Relaxed point defects in TaV2C2 (R-3m)

Each is one defect in a periodic cell, named by the atoms that it adds and removes. Nearby atoms may have rearranged, and its site needn't be the most stable one. Unless it was free, the lattice is the bulk crystal's, which may come from another functional.

Ir in place of one C atom (C31IrTa16V32), relaxed in r2SCAN:
80
Lattice="6.0398 -3.4871 -7.0086 0 6.9742 -7.0086 6.0398 3.4871 7.0086" pbc="T T T"
V 6.04 1.746 -11.634
V 4.532 4.358 -11.634
V 7.548 4.358 -11.634
V 6.04 3.487 -9.371
C 6.04 0.023 -8.372
C 4.526 2.613 -8.367
C 7.553 2.613 -8.367
C 3.04 5.219 -8.372
C 6.04 5.235 -8.367
C 9.039 5.219 -8.372
Ta 6.04 1.733 -7.025
Ta 4.521 4.364 -7.025
Ta 7.559 4.364 -7.025
C 4.504 0.825 -5.68
C 7.575 0.825 -5.68
C 2.966 3.489 -5.68
C 9.113 3.489 -5.68
C 4.502 6.148 -5.68
C 7.578 6.148 -5.68
C 6.04 -1.737 -5.647
C 1.515 6.099 -5.647
C 10.564 6.099 -5.647
V 2.955 -0.05 -4.625
V 9.124 -0.05 -4.625
V 6.04 0.014 -4.641
V 1.434 2.585 -4.625
V 10.645 2.585 -4.625
Ir 6.04 3.487 -4.608
V 3.032 5.224 -4.641
V 9.048 5.224 -4.641
V 4.519 7.927 -4.625
V 7.561 7.927 -4.625
V 4.085 2.359 -4.527
V 7.994 2.359 -4.527
V 6.04 5.744 -4.527
V 4.534 -0.877 -2.414
V 7.546 -0.877 -2.414
V 2.974 1.717 -2.387
V 9.106 1.717 -2.387
V 6.04 1.752 -2.409
V 1.507 4.365 -2.414
V 4.537 4.355 -2.409
V 7.543 4.355 -2.409
V 10.573 4.365 -2.414
V 3.013 6.974 -2.414
V 6.04 7.028 -2.387
V 9.067 6.974 -2.414
C 1.486 0.858 -1.377
C 4.524 0.87 -1.394
C 7.556 0.87 -1.394
C 10.593 0.858 -1.377
C 3.015 3.483 -1.394
C 6.04 3.487 -1.369
C 9.064 3.483 -1.394
C 4.531 6.109 -1.394
C 7.549 6.109 -1.394
C 6.04 8.745 -1.377
Ta 3.016 0.004 -0.006
Ta 6.04 0.011 -0.039
Ta 9.064 0.004 -0.006
Ta 1.511 2.61 -0.006
Ta 4.531 2.616 -0.035
Ta 7.549 2.616 -0.035
Ta 10.568 2.61 -0.006
Ta 3.03 5.225 -0.039
Ta 6.04 5.229 -0.035
Ta 9.05 5.225 -0.039
Ta 4.536 7.848 -0.006
Ta 7.544 7.848 -0.006
C 3.005 1.735 1.329
C 9.075 1.735 1.329
C 6.04 1.767 1.336
C 4.55 4.347 1.336
C 7.53 4.347 1.336
C 6.04 6.992 1.329
V 6.04 3.487 2.39
V 4.522 2.611 4.592
V 7.557 2.611 4.592
V 6.04 5.239 4.592
Ta 6.04 3.487 6.992

W in place of one Ta atom (C32Ta15V32W), relaxed in r2SCAN:
80
Lattice="6.0398 -3.4871 -7.0086 0 6.9742 -7.0086 6.0398 3.4871 7.0086" pbc="T T T"
V 6.04 1.751 -11.628
V 4.537 4.355 -11.628
V 7.543 4.355 -11.628
V 6.04 3.487 -9.403
C 6.04 -0.005 -8.375
C 4.53 2.615 -8.377
C 7.55 2.615 -8.377
C 3.015 5.233 -8.375
C 6.04 5.23 -8.377
C 9.064 5.233 -8.375
Ta 4.535 -0.881 -7.009
Ta 3.02 1.744 -7.009
Ta 6.04 1.741 -7.008
Ta 1.505 4.368 -7.009
Ta 4.528 4.36 -7.008
Ta 7.552 4.36 -7.008
C 6.04 -1.755 -5.646
C 4.529 0.869 -5.642
C 7.551 0.869 -5.642
C 3.017 3.488 -5.642
C 6.04 3.487 -5.638
C 9.063 3.488 -5.642
C 1.5 6.108 -5.646
C 4.528 6.105 -5.642
C 7.552 6.105 -5.642
C 10.579 6.108 -5.646
V 3.02 -0.002 -4.614
V 6.04 -0.009 -4.619
V 9.06 -0.002 -4.614
V 1.508 2.616 -4.614
V 4.528 2.615 -4.612
V 7.551 2.615 -4.612
V 10.571 2.616 -4.614
V 3.012 5.235 -4.619
V 6.04 5.232 -4.612
V 9.068 5.235 -4.619
V 4.528 7.847 -4.614
V 7.552 7.847 -4.614
V 4.528 -0.873 -2.395
V 7.552 -0.873 -2.395
V 3.012 1.739 -2.39
V 6.04 1.742 -2.397
V 9.068 1.739 -2.39
V 1.508 4.358 -2.395
V 4.528 4.36 -2.397
V 7.551 4.36 -2.397
V 10.571 4.358 -2.395
V 3.02 6.976 -2.395
V 6.04 6.983 -2.39
V 9.06 6.976 -2.395
C 1.5 0.866 -1.363
C 4.528 0.87 -1.367
C 7.552 0.87 -1.367
C 10.579 0.866 -1.363
C 3.017 3.486 -1.367
C 6.04 3.487 -1.371
C 9.063 3.486 -1.367
C 4.529 6.105 -1.367
C 7.551 6.105 -1.367
C 6.04 8.729 -1.363
W 0 0 0
Ta 3.009 0 0
Ta 6.04 0 0
Ta 9.07 0 0
Ta 1.505 2.606 0
Ta 4.528 2.614 0
Ta 7.552 2.614 0
Ta 3.02 5.231 0
Ta 6.04 5.233 0
Ta 4.535 7.855 0
C 3.015 1.741 1.367
C 6.04 1.744 1.368
C 9.064 1.741 1.367
C 4.53 4.359 1.368
C 7.55 4.359 1.368
C 6.04 6.979 1.367
V 6.04 3.487 2.395
V 4.537 2.619 4.619
V 7.543 2.619 4.619
V 6.04 5.223 4.619

W in place of one V atom (C32Ta16V31W), relaxed in r2SCAN:
80
Lattice="6.0398 -3.4871 -7.0086 0 6.9742 -7.0086 6.0398 3.4871 7.0086" pbc="T T T"
V 6.04 1.752 -11.634
V 4.537 4.355 -11.634
V 7.542 4.355 -11.634
W 6.04 3.487 -9.458
C 6.04 -0.002 -8.374
C 4.506 2.601 -8.361
C 7.574 2.601 -8.361
C 3.018 5.232 -8.374
C 9.061 5.232 -8.374
C 6.04 5.258 -8.361
Ta 6.04 1.74 -7
Ta 4.526 4.361 -7
Ta 7.553 4.361 -7
C 6.04 -1.742 -5.651
C 1.511 6.102 -5.651
C 10.568 6.102 -5.651
C 4.529 0.871 -5.638
C 7.551 0.871 -5.638
C 3.019 3.487 -5.638
C 6.04 3.487 -5.639
C 9.061 3.487 -5.638
C 4.53 6.104 -5.638
C 7.55 6.104 -5.638
V 3.023 -0.004 -4.61
V 6.04 -0.001 -4.614
V 9.057 -0.004 -4.61
V 1.508 2.62 -4.61
V 4.53 2.615 -4.61
V 7.55 2.615 -4.61
V 10.572 2.62 -4.61
V 3.019 5.231 -4.614
V 6.04 5.23 -4.61
V 9.06 5.231 -4.614
V 4.525 7.846 -4.61
V 7.555 7.846 -4.61
V 4.522 -0.865 -2.394
V 7.557 -0.865 -2.394
V 3.02 1.744 -2.395
V 6.04 1.744 -2.397
V 9.059 1.744 -2.395
V 1.512 4.349 -2.394
V 10.568 4.349 -2.394
V 4.53 4.359 -2.397
V 7.549 4.359 -2.397
V 3.029 6.977 -2.394
V 6.04 6.974 -2.395
V 9.05 6.977 -2.394
C 1.511 0.872 -1.371
C 4.53 0.876 -1.367
C 7.549 0.876 -1.367
C 10.568 0.872 -1.371
C 3.024 3.485 -1.367
C 6.04 3.487 -1.37
C 9.055 3.485 -1.367
C 4.534 6.1 -1.367
C 7.546 6.1 -1.367
C 6.04 8.716 -1.371
Ta 3.021 0.001 -0.002
Ta 6.04 0.003 0.002
Ta 9.059 0.001 -0.002
Ta 1.512 2.615 -0.002
Ta 4.531 2.616 0.001
Ta 7.548 2.616 0.001
Ta 10.568 2.615 -0.002
Ta 3.023 5.229 0.002
Ta 6.04 5.229 0.001
Ta 9.057 5.229 0.002
Ta 4.531 7.844 -0.002
Ta 7.549 7.844 -0.002
C 3.025 1.746 1.365
C 6.04 1.745 1.372
C 9.055 1.746 1.365
C 4.531 4.358 1.372
C 7.549 4.358 1.372
C 6.04 6.968 1.365
V 6.04 3.487 2.398
V 4.531 2.616 4.612
V 7.549 2.616 4.612
V 6.04 5.23 4.612
Ta 6.04 3.487 7.001

W in place of one C atom (C31Ta16V32W), relaxed in r2SCAN:
80
Lattice="6.0398 -3.4871 -7.0086 0 6.9742 -7.0086 6.0398 3.4871 7.0086" pbc="T T T"
V 6.035 1.748 -11.628
V 4.531 4.352 -11.628
V 7.546 4.357 -11.635
V 6.048 3.492 -9.379
C 6.042 0.026 -8.374
C 4.533 2.617 -8.367
C 7.56 2.616 -8.373
C 3.044 5.219 -8.374
C 6.045 5.239 -8.373
C 9.049 5.225 -8.383
Ta 6.041 1.744 -7.008
Ta 4.531 4.36 -7.008
Ta 7.57 4.371 -7.041
Ta 10.57 4.361 -7.006
Ta 9.062 6.973 -7.006
C 4.513 0.832 -5.673
C 7.569 0.79 -5.711
C 2.977 3.492 -5.673
C 9.099 3.471 -5.667
C 7.555 6.145 -5.667
C 4.469 6.16 -5.711
C 6.039 -1.744 -5.645
C 1.509 6.102 -5.645
C 10.557 6.095 -5.637
V 9.121 -0.055 -4.638
V 2.971 -0.041 -4.63
V 6.039 -0.001 -4.644
V 1.45 2.593 -4.63
V 10.638 2.589 -4.63
W 6.191 3.575 -4.575
V 3.018 5.23 -4.644
V 9.028 5.212 -4.639
V 4.513 7.926 -4.638
V 7.561 7.918 -4.63
V 7.987 2.261 -4.5
V 4.138 2.389 -4.535
V 5.951 5.786 -4.5
V 4.536 -0.872 -2.422
V 7.559 -0.861 -2.424
V 2.98 1.72 -2.39
V 9.124 1.715 -2.371
V 6.048 1.758 -2.403
V 1.513 4.364 -2.422
V 4.547 4.358 -2.403
V 7.56 4.365 -2.376
V 10.584 4.366 -2.408
V 3.034 6.976 -2.423
V 6.048 7.044 -2.371
V 9.073 6.983 -2.408
C 1.483 0.856 -1.392
C 4.518 0.871 -1.397
C 7.565 0.874 -1.387
C 10.596 0.856 -1.369
C 3.014 3.478 -1.397
C 6.045 3.49 -1.356
C 9.077 3.476 -1.384
C 4.539 6.115 -1.387
C 7.549 6.122 -1.384
C 6.039 8.748 -1.369
Ta 6.038 0.02 -0.051
Ta 3.036 5.22 -0.051
Ta 3.006 0.003 -0.021
Ta 1.505 2.601 -0.021
Ta 4.533 2.617 -0.039
Ta 7.555 2.616 -0.03
Ta 10.573 2.61 -0.003
Ta 6.043 5.234 -0.03
Ta 9.052 5.226 -0.043
Ta 7.547 7.851 -0.003
C 3.004 1.734 1.32
C 9.074 1.737 1.339
C 6.039 1.768 1.335
C 4.551 4.346 1.335
C 7.536 4.351 1.338
C 6.041 6.989 1.339
V 6.044 3.49 2.389
V 4.529 2.615 4.59
V 7.556 2.614 4.591
V 6.042 5.237 4.591
Ta 6.037 3.485 6.996

Cr in place of one Ta atom (C32CrTa15V32, net moment 2.1 μB), relaxed in r2SCAN:
80
Lattice="6.0398 -3.4871 -7.0086 0 6.9742 -7.0086 6.0398 3.4871 7.0086" pbc="T T T"
V 6.04 1.771 -11.647
V 4.553 4.345 -11.647
V 7.526 4.345 -11.647
V 6.04 3.487 -9.404
C 6.04 -0.01 -8.374
C 4.53 2.615 -8.378
C 7.55 2.615 -8.378
C 3.011 5.236 -8.374
C 6.04 5.231 -8.378
C 9.068 5.236 -8.374
Ta 4.537 -0.884 -7.009
Ta 3.02 1.744 -7.009
Ta 6.04 1.739 -7.009
Ta 1.503 4.371 -7.009
Ta 4.526 4.361 -7.009
Ta 7.554 4.361 -7.009
C 6.04 -1.776 -5.67
C 1.482 6.118 -5.67
C 10.597 6.118 -5.67
C 4.53 0.866 -5.639
C 7.549 0.866 -5.639
C 3.015 3.49 -5.639
C 6.04 3.487 -5.641
C 9.064 3.49 -5.639
C 4.525 6.105 -5.639
C 7.555 6.105 -5.639
V 3.023 -0.004 -4.613
V 6.04 0.004 -4.608
V 9.057 -0.004 -4.613
V 1.508 2.62 -4.613
V 4.528 2.614 -4.613
V 7.551 2.614 -4.613
V 10.572 2.62 -4.613
V 3.024 5.228 -4.608
V 6.04 5.232 -4.613
V 9.056 5.228 -4.608
V 4.525 7.846 -4.613
V 7.555 7.846 -4.613
V 4.525 -0.871 -2.395
V 7.555 -0.871 -2.395
V 3.024 1.746 -2.401
V 6.04 1.742 -2.396
V 9.056 1.746 -2.401
V 1.508 4.354 -2.395
V 4.528 4.36 -2.396
V 7.551 4.36 -2.396
V 10.572 4.354 -2.395
V 3.023 6.979 -2.395
V 6.04 6.97 -2.401
V 9.057 6.979 -2.395
C 4.525 0.869 -1.369
C 7.555 0.869 -1.369
C 3.015 3.484 -1.369
C 6.04 3.487 -1.367
C 9.064 3.484 -1.369
C 4.53 6.108 -1.369
C 7.549 6.108 -1.369
C 1.482 0.856 -1.339
C 10.597 0.856 -1.339
C 6.04 8.75 -1.339
Cr 0 0 0
Ta 3.005 0 0
Ta 6.04 0 0
Ta 9.074 0 0
Ta 1.503 2.603 0
Ta 4.526 2.613 0
Ta 7.554 2.613 0
Ta 3.02 5.231 0
Ta 6.04 5.235 0
Ta 4.537 7.858 0
C 3.011 1.739 1.365
C 6.04 1.743 1.37
C 9.068 1.739 1.365
C 4.53 4.359 1.37
C 7.55 4.359 1.37
C 6.04 6.984 1.365
V 6.04 3.487 2.396
V 4.553 2.629 4.638
V 7.526 2.629 4.638
V 6.04 5.203 4.638

Cr in place of one V atom (C32CrTa16V31, net moment 1.9 μB), relaxed in r2SCAN:
80
Lattice="6.0398 -3.4871 -7.0086 0 6.9742 -7.0086 6.0398 3.4871 7.0086" pbc="T T T"
V 6.043 1.735 -11.629
V 4.524 4.366 -11.629
V 7.561 4.365 -11.628
Cr 6.043 3.489 -9.406
C 6.043 0.006 -8.379
C 4.523 2.611 -8.374
C 7.564 2.611 -8.374
C 3.027 5.23 -8.379
C 6.043 5.245 -8.374
C 9.06 5.231 -8.379
Ta 4.534 -0.868 -7.009
Ta 3.017 1.742 -7.001
Ta 6.043 1.746 -7.009
Ta 1.515 4.361 -7.009
Ta 4.534 4.36 -7.009
Ta 7.552 4.36 -7.009
C 6.043 -1.741 -5.638
C 4.534 0.875 -5.641
C 7.552 0.875 -5.641
C 3.025 3.489 -5.641
C 6.043 3.489 -5.644
C 9.06 3.489 -5.641
C 1.514 6.104 -5.638
C 4.534 6.102 -5.641
C 7.552 6.102 -5.641
C 10.572 6.104 -5.638
V 3.02 0.004 -4.611
V 6.043 0.001 -4.607
V 9.065 0.004 -4.611
V 1.514 2.613 -4.611
V 4.534 2.617 -4.615
V 7.552 2.617 -4.615
V 10.572 2.613 -4.611
V 3.022 5.233 -4.607
V 6.043 5.231 -4.615
V 9.063 5.233 -4.607
V 4.536 7.849 -4.611
V 7.549 7.849 -4.611
V 4.539 -0.873 -2.393
V 7.547 -0.873 -2.393
V 3.025 1.746 -2.39
V 6.043 1.747 -2.395
V 9.061 1.747 -2.391
V 1.513 4.368 -2.393
V 4.534 4.36 -2.395
V 7.552 4.36 -2.395
V 10.573 4.368 -2.393
V 3.017 6.973 -2.393
V 6.043 6.974 -2.391
V 9.069 6.972 -2.393
C 1.514 0.874 -1.367
C 4.533 0.873 -1.368
C 7.553 0.874 -1.368
C 10.572 0.874 -1.367
C 3.023 3.489 -1.368
C 6.043 3.489 -1.368
C 9.063 3.489 -1.367
C 4.533 6.104 -1.368
C 7.553 6.104 -1.368
C 6.043 8.719 -1.367
Ta 0.003 0.002 0.002
Ta 3.024 0 0
Ta 6.043 0.009 0.007
Ta 9.062 0 0
Ta 1.512 2.619 0
Ta 4.533 2.617 0.002
Ta 7.553 2.617 0.002
Ta 3.029 5.229 0.007
Ta 6.043 5.232 0.002
Ta 4.531 7.848 0
C 3.022 1.745 1.371
C 6.043 1.744 1.37
C 9.063 1.745 1.37
C 4.532 4.361 1.37
C 7.554 4.361 1.37
C 6.043 6.977 1.37
V 6.043 3.489 2.392
V 4.533 2.617 4.616
V 7.554 2.617 4.615
V 6.043 5.233 4.615

Cr in place of one C atom (C31CrTa16V32, net moment 0.7 μB), relaxed in r2SCAN:
80
Lattice="6.0398 -3.4871 -7.0086 0 6.9742 -7.0086 6.0398 3.4871 7.0086" pbc="T T T"
V 6.036 1.746 -11.63
V 4.53 4.354 -11.63
V 7.547 4.357 -11.632
V 6.049 3.493 -9.374
C 6.042 0.027 -8.369
C 4.534 2.618 -8.366
C 7.557 2.618 -8.369
C 3.044 5.219 -8.369
C 6.046 5.236 -8.369
C 9.044 5.222 -8.373
Ta 6.044 1.744 -7.001
Ta 4.532 4.362 -7.001
Ta 7.563 4.366 -7.013
C 4.518 0.842 -5.664
C 7.567 0.81 -5.69
C 2.989 3.491 -5.663
C 9.097 3.479 -5.663
C 4.485 6.148 -5.69
C 7.562 6.14 -5.664
C 6.039 -1.742 -5.646
C 1.511 6.101 -5.646
C 10.561 6.097 -5.641
V 2.979 -0.032 -4.63
V 6.039 0.002 -4.637
V 9.106 -0.041 -4.635
V 1.462 2.596 -4.63
V 10.623 2.591 -4.63
Cr 6.161 3.562 -4.637
V 3.023 5.228 -4.637
V 9.03 5.213 -4.634
V 4.518 7.907 -4.635
V 7.557 7.905 -4.63
V 4.234 2.442 -4.54
V 7.869 2.37 -4.528
V 5.988 5.632 -4.527
V 4.537 -0.873 -2.414
V 7.555 -0.868 -2.415
V 2.991 1.727 -2.401
V 9.106 1.725 -2.392
V 6.046 1.76 -2.42
V 1.512 4.366 -2.414
V 4.548 4.356 -2.42
V 7.55 4.359 -2.406
V 10.581 4.367 -2.406
V 3.025 6.977 -2.414
V 6.046 7.024 -2.391
V 9.073 6.98 -2.406
C 1.492 0.861 -1.388
C 4.525 0.872 -1.395
C 7.56 0.873 -1.389
C 10.588 0.862 -1.376
C 3.017 3.483 -1.395
C 6.044 3.49 -1.376
C 9.07 3.484 -1.388
C 4.536 6.111 -1.389
C 7.552 6.113 -1.388
C 6.041 8.738 -1.375
Ta 3.011 0.004 -0.017
Ta 6.041 0.015 -0.039
Ta 9.063 0.002 -0.003
Ta 1.509 2.606 -0.017
Ta 4.534 2.617 -0.038
Ta 7.553 2.618 -0.032
Ta 10.571 2.612 -0.006
Ta 3.033 5.223 -0.039
Ta 6.043 5.232 -0.032
Ta 9.056 5.228 -0.032
Ta 4.533 7.848 -0.003
Ta 7.548 7.848 -0.006
C 3.013 1.739 1.335
C 9.067 1.741 1.344
C 6.04 1.764 1.338
C 4.547 4.349 1.337
C 7.538 4.352 1.339
C 6.042 6.982 1.344
V 6.042 3.489 2.388
V 4.528 2.614 4.596
V 7.558 2.613 4.598
V 6.042 5.239 4.599
Ta 6.038 3.486 6.998

Ag in place of one Ta atom (AgC32Ta15V32), relaxed in r2SCAN:
80
Lattice="6.0398 -3.4871 -7.0086 0 6.9742 -7.0086 6.0398 3.4871 7.0086" pbc="T T T"
V 6.04 1.782 -11.64
V 4.563 4.34 -11.64
V 7.517 4.34 -11.64
V 6.04 3.487 -9.4
C 6.04 -0.014 -8.376
C 4.527 2.614 -8.382
C 7.553 2.614 -8.382
C 3.008 5.237 -8.376
C 6.04 5.234 -8.382
C 9.072 5.237 -8.376
Ta 4.533 -0.877 -7.009
Ta 3.02 1.744 -7.009
Ta 6.04 1.74 -7.016
Ta 1.507 4.364 -7.009
Ta 4.527 4.361 -7.016
Ta 7.553 4.361 -7.016
C 6.04 3.487 -5.659
C 6.04 -1.658 -5.568
C 4.53 0.875 -5.642
C 7.55 0.875 -5.642
C 3.022 3.485 -5.642
C 9.057 3.485 -5.642
C 1.584 6.06 -5.568
C 4.533 6.101 -5.642
C 7.547 6.101 -5.642
C 10.496 6.06 -5.568
V 3.029 -0.003 -4.615
V 9.051 -0.003 -4.615
V 6.04 0.06 -4.581
V 1.512 2.625 -4.615
V 4.535 2.618 -4.63
V 7.545 2.618 -4.63
V 10.568 2.625 -4.615
V 3.072 5.201 -4.581
V 6.04 5.225 -4.63
V 9.008 5.201 -4.581
V 4.522 7.84 -4.615
V 7.557 7.84 -4.615
V 4.522 -0.866 -2.393
V 7.557 -0.866 -2.393
V 6.04 1.749 -2.378
V 3.072 1.773 -2.428
V 9.008 1.773 -2.428
V 1.512 4.349 -2.393
V 10.568 4.349 -2.393
V 4.535 4.356 -2.378
V 7.545 4.356 -2.378
V 6.04 6.914 -2.428
V 3.029 6.978 -2.393
V 9.051 6.978 -2.393
C 1.584 0.914 -1.441
C 4.533 0.873 -1.366
C 7.547 0.873 -1.366
C 10.496 0.914 -1.441
C 3.022 3.489 -1.366
C 9.057 3.489 -1.366
C 4.53 6.099 -1.366
C 7.55 6.099 -1.366
C 6.04 8.633 -1.441
C 6.04 3.487 -1.35
Ag 0 0 0
Ta 3.014 0 0
Ta 6.04 0 0
Ta 9.065 0 0
Ta 1.507 2.611 0
Ta 4.527 2.614 0.007
Ta 7.553 2.614 0.007
Ta 3.02 5.231 0
Ta 6.04 5.234 0.007
Ta 4.533 7.851 0
C 3.008 1.737 1.368
C 6.04 1.74 1.374
C 9.072 1.737 1.368
C 4.527 4.36 1.374
C 7.553 4.36 1.374
C 6.04 6.988 1.368
V 6.04 3.487 2.392
V 4.563 2.634 4.631
V 7.517 2.634 4.631
V 6.04 5.192 4.631

Ag in place of one V atom (AgC32Ta16V31), relaxed in r2SCAN:
80
Lattice="6.0398 -3.4871 -7.0086 0 6.9742 -7.0086 6.0398 3.4871 7.0086" pbc="T T T"
V 6.04 1.677 -11.686
V 4.472 4.392 -11.686
V 7.607 4.392 -11.686
Ag 6.04 3.487 -9.704
C 6.04 0.014 -8.382
C 3.032 5.224 -8.382
C 9.048 5.224 -8.382
C 4.462 2.576 -8.324
C 7.617 2.576 -8.324
C 6.04 5.308 -8.324
Ta 4.531 -0.866 -7.015
Ta 6.04 1.747 -7.011
Ta 1.515 4.357 -7.015
Ta 4.533 4.357 -7.011
Ta 7.547 4.357 -7.011
C 6.04 -1.737 -5.645
C 4.528 0.873 -5.638
C 7.552 0.873 -5.638
C 3.02 3.485 -5.638
C 6.04 3.487 -5.65
C 9.059 3.485 -5.638
C 1.516 6.099 -5.645
C 4.532 6.103 -5.638
C 7.548 6.103 -5.638
C 10.564 6.099 -5.645
V 3.01 0.015 -4.606
V 6.04 0.009 -4.61
V 9.069 0.015 -4.606
V 1.518 2.599 -4.606
V 4.534 2.617 -4.613
V 7.546 2.617 -4.613
V 10.561 2.599 -4.606
V 3.027 5.226 -4.61
V 6.04 5.226 -4.613
V 9.052 5.226 -4.61
V 4.548 7.847 -4.606
V 7.532 7.847 -4.606
V 4.555 -0.866 -2.368
V 7.525 -0.866 -2.368
V 3.023 1.745 -2.397
V 9.057 1.745 -2.397
V 6.04 1.755 -2.397
V 1.528 4.378 -2.368
V 4.54 4.353 -2.397
V 7.54 4.353 -2.397
V 10.552 4.378 -2.368
V 3.013 6.949 -2.368
V 9.067 6.949 -2.368
V 6.04 6.971 -2.397
C 1.512 0.873 -1.369
C 4.532 0.879 -1.366
C 7.548 0.879 -1.366
C 10.567 0.873 -1.369
C 3.028 3.485 -1.366
C 6.04 3.487 -1.371
C 9.052 3.485 -1.366
C 4.535 6.097 -1.366
C 7.544 6.097 -1.366
C 6.04 8.715 -1.369
Ta 3.024 -0.004 -0.006
Ta 6.04 0.039 0.04
Ta 9.056 -0.004 -0.006
Ta 1.509 2.621 -0.006
Ta 4.531 2.616 0.007
Ta 7.548 2.616 0.007
Ta 3.053 5.211 0.04
Ta 6.04 5.229 0.007
Ta 9.026 5.211 0.04
Ta 4.525 7.844 -0.006
C 3.031 1.75 1.362
C 9.049 1.75 1.362
C 6.04 1.753 1.385
C 4.538 4.354 1.385
C 7.542 4.354 1.385
C 6.04 6.961 1.362
V 6.04 3.487 2.394
V 4.524 2.612 4.619
V 7.556 2.612 4.619
V 6.04 5.238 4.619
Ta 6.04 3.487 7.004

Ag in place of one C atom (AgC31Ta16V32), relaxed in r2SCAN:
80
Lattice="6.0398 -3.4871 -7.0086 0 6.9742 -7.0086 6.0398 3.4871 7.0086" pbc="T T T"
V 6.04 1.745 -11.636
V 4.531 4.358 -11.636
V 7.549 4.358 -11.636
V 6.04 3.487 -9.39
C 6.04 0.022 -8.383
C 4.524 2.612 -8.38
C 7.555 2.612 -8.38
C 3.039 5.22 -8.383
C 6.04 5.237 -8.38
C 9.041 5.22 -8.383
Ta 6.04 1.724 -7.057
Ta 4.513 4.369 -7.057
Ta 7.567 4.369 -7.057
C 4.512 0.842 -5.683
C 7.568 0.842 -5.683
C 2.985 3.487 -5.683
C 9.095 3.487 -5.683
C 4.513 6.133 -5.683
C 7.567 6.133 -5.683
C 6.04 -1.737 -5.645
C 1.516 6.099 -5.645
C 10.564 6.099 -5.645
V 6.04 0.038 -4.651
V 3.053 5.212 -4.651
V 9.027 5.212 -4.651
V 2.953 -0.045 -4.632
V 9.126 -0.045 -4.632
V 1.437 2.58 -4.632
V 10.642 2.58 -4.632
Ag 6.04 3.487 -4.633
V 4.524 7.926 -4.632
V 7.556 7.926 -4.632
V 4.014 2.318 -4.464
V 8.065 2.318 -4.464
V 6.04 5.826 -4.464
V 4.53 -0.874 -2.419
V 7.55 -0.874 -2.419
V 2.984 1.723 -2.385
V 6.04 1.73 -2.388
V 9.096 1.723 -2.385
V 1.508 4.36 -2.419
V 4.518 4.366 -2.388
V 7.562 4.366 -2.388
V 10.571 4.36 -2.419
V 3.018 6.975 -2.419
V 6.04 7.016 -2.385
V 9.062 6.975 -2.419
C 1.485 0.857 -1.37
C 4.526 0.865 -1.386
C 7.554 0.865 -1.386
C 10.595 0.857 -1.37
C 3.012 3.487 -1.386
C 6.04 3.487 -1.381
C 9.067 3.487 -1.386
C 4.526 6.109 -1.386
C 7.553 6.109 -1.386
C 6.04 8.747 -1.37
Ta 3.018 0.004 -0.003
Ta 6.04 -0.002 -0.031
Ta 9.062 0.004 -0.003
Ta 1.513 2.611 -0.003
Ta 4.532 2.617 -0.033
Ta 7.547 2.617 -0.033
Ta 10.567 2.611 -0.003
Ta 3.018 5.232 -0.031
Ta 6.04 5.228 -0.033
Ta 9.062 5.232 -0.031
Ta 4.535 7.846 -0.003
Ta 7.545 7.846 -0.003
C 3.002 1.733 1.324
C 9.077 1.733 1.324
C 6.04 1.771 1.331
C 4.553 4.345 1.331
C 7.526 4.345 1.331
C 6.04 6.994 1.324
V 6.04 3.487 2.393
V 4.525 2.613 4.591
V 7.554 2.613 4.591
V 6.04 5.236 4.591
Ta 6.04 3.487 6.988

Ti in place of one Ta atom (C32Ta15TiV32), relaxed in r2SCAN:
80
Lattice="6.0398 -3.4871 -7.0086 0 6.9742 -7.0086 6.0398 3.4871 7.0086" pbc="T T T"
V 6.043 1.758 -11.633
V 4.544 4.354 -11.634
V 7.542 4.354 -11.633
V 6.043 3.489 -9.405
C 6.043 -0.002 -8.376
C 4.533 2.617 -8.377
C 7.553 2.617 -8.377
C 3.019 5.235 -8.376
C 6.043 5.233 -8.377
C 9.067 5.235 -8.376
Ta 4.538 -0.878 -7.008
Ta 3.023 1.745 -7.007
Ta 6.043 1.744 -7.008
Ta 1.508 4.368 -7.007
Ta 4.532 4.361 -7.008
Ta 7.554 4.361 -7.008
C 6.043 -1.759 -5.657
C 1.498 6.112 -5.656
C 10.587 6.112 -5.656
C 4.534 0.871 -5.638
C 7.552 0.871 -5.639
C 3.021 3.491 -5.638
C 6.043 3.489 -5.641
C 9.064 3.491 -5.638
C 4.53 6.104 -5.639
C 7.555 6.104 -5.639
V 3.025 0.001 -4.613
V 6.043 0.001 -4.612
V 9.06 0.001 -4.613
V 1.513 2.619 -4.613
V 4.534 2.618 -4.612
V 7.552 2.617 -4.613
V 10.572 2.619 -4.613
V 3.022 5.232 -4.612
V 6.043 5.232 -4.613
V 9.063 5.232 -4.612
V 4.531 7.846 -4.613
V 7.554 7.846 -4.613
V 4.531 -0.868 -2.394
V 7.555 -0.868 -2.394
V 3.023 1.745 -2.394
V 6.043 1.746 -2.394
V 9.063 1.745 -2.395
V 1.514 4.358 -2.394
V 4.534 4.36 -2.394
V 7.553 4.361 -2.394
V 10.572 4.358 -2.394
V 3.026 6.977 -2.394
V 6.043 6.976 -2.394
V 9.061 6.977 -2.394
C 4.53 0.873 -1.368
C 7.556 0.873 -1.368
C 3.022 3.487 -1.368
C 6.043 3.489 -1.365
C 9.064 3.487 -1.368
C 4.534 6.107 -1.368
C 7.552 6.107 -1.368
C 1.499 0.865 -1.349
C 10.587 0.865 -1.349
C 6.043 8.737 -1.349
Ti 0.003 0.002 0.002
Ta 3.014 0.002 0.001
Ta 6.043 0.002 0.001
Ta 9.072 0.002 0.001
Ta 1.509 2.609 0.001
Ta 4.532 2.616 0.002
Ta 7.554 2.616 0.002
Ta 3.023 5.232 0.001
Ta 6.043 5.234 0.002
Ta 4.538 7.856 0.001
C 3.02 1.743 1.37
C 6.043 1.745 1.371
C 9.066 1.743 1.37
C 4.533 4.361 1.371
C 7.553 4.361 1.371
C 6.043 6.98 1.37
V 6.043 3.489 2.399
V 4.545 2.624 4.628
V 7.542 2.624 4.627
V 6.043 5.219 4.627
